Crystal record: Fr2NaLiS2 (P-4m2)

This crystal was built from FrNaTe (P4/nmm; itself a constructed crystal) by replacing 50% of the Na by Li in an ordered pattern, then replacing Te by S.

Method
Structure relaxed by PBEsol in the program VASP. Also run on that structure: MVS (VASP). Relaxed separately: the hybrid HSE06 (VASP) and the machine-learned potential PET-MAD-S 1.6.

Computing times, on virtual CPUs of a shared Intel Xeon server
Method | k-points | One run
PBEsol (VASP) | 5×5×3 | 46 s on 1 CPU
MVS (VASP) | 5×5×3 | 1.7 min on 1 CPU
r2SCAN (VASP) | 5×5×3 | 3.1 min on 1 CPU
SOGGA11-X (VASP) | 3×3×2 | 87 s on 2 CPUs
HSE06 (VASP) | 4×4×2 | 1.7 min on 12 CPUs
PET-MAD-S 1.6 | n/a | under 1 s on 1 CPU
One run is the wall time to compute the 6-atom cell from scratch, at fixed geometry with those k-points, plus any analysis of its bands, orbitals and charges, which differs between methods. Semilocal runs correct the energies, forces and stresses of HSE06 (VASP) for a coarse k-mesh, and a single run's time leaves them out.

The formation energy's elemental references include the S8 molecule. MVS is the meta-GGA “made very simple”, a forerunner of SCAN. The HSE06 k-mesh is coarse, which can put its gap about 0.05 eV off.

Structure
The crystal is tetragonal (P-4m2). Its primitive cell in POSCAR format:
Fr2NaLiS2
1.0
0 -4.6377 0
4.6377 0 0
0 0 7.9329
Li Na S Fr
1 1 2 2
Direct
0 0 0
0.5 0.5 0
0 0.5 0.8239
0.5 0 0.1761
0 0.5 0.3448
0.5 0 0.6552

Stability
At 0 K, PBEsol finds no imaginary vibration at the zone centre.

Properties
Property | PBEsol | HSE06 | PET-MAD-S 1.6 | MVS
Band gap (eV) | 2.19 | 3.08 | n/a | 3.33
Formation energy (eV/atom) | −1.084 | −1.120 | −1.251 | n/a
Volume per atom (Å³) | 28.44 | 29.74 | 29.97 | n/a
Mean static permittivity | 12.1 | n/a | n/a | n/a
Bulk modulus (GPa) | 23 | n/a | 11 | n/a
Harmonic-mean electron mass (m_e) | 0.228 | 0.253 | n/a | n/a
Harmonic-mean hole mass (m_e) | 1.24 | 1.24 | n/a | 1.41

In PBEsol the gap is indirect; the valence edge is mainly S p; the conduction edge is mainly Fr s and S s. SOGGA11-X typically makes a semiconductor's gap 1.6 eV too wide. The hybrid SOGGA11-X in the program VASP disagrees on the band gap, giving 4.93 eV.